Relaxed surfaces of Sc4BS3 (I4/mmm)

Miller indices refer to the conventional cell with roughly a = 5.2 Å, c = 10.4 Å. A slab's termination, or an adsorbate's site, needn't be the most stable one. Unless it was free, the lattice is the bulk crystal's, which may come from another functional.

A (001) slab (3 B, 9 S and 12 Sc atoms), relaxed in r2SCAN with the first 8 atoms held:
24
Lattice="5.1437 0 0 0 5.1437 0 0 0 28.0861" pbc="T T F"
Sc 2.572 2.572 12.633
S 2.572 0 12.862
S 0 2.572 12.862
Sc 0 0 13.091
B 0 0 15.453
Sc 2.572 0 15.453
Sc 0 2.572 15.453
S 2.572 2.572 15.453
S 2.572 0 7.533
S 0 2.572 7.533
Sc 0 0 7.875
Sc 2.572 2.572 7.998
Sc 2.572 0 10.25
Sc 0 2.572 10.25
B 2.572 2.572 10.273
S 0 0 10.371
Sc 0 0 17.818
S 2.572 0 18.03
S 0 2.572 18.03
Sc 2.572 2.572 18.271
B 2.572 2.572 20.534
Sc 2.572 0 20.575
Sc 0 2.572 20.575
S 0 0 20.751
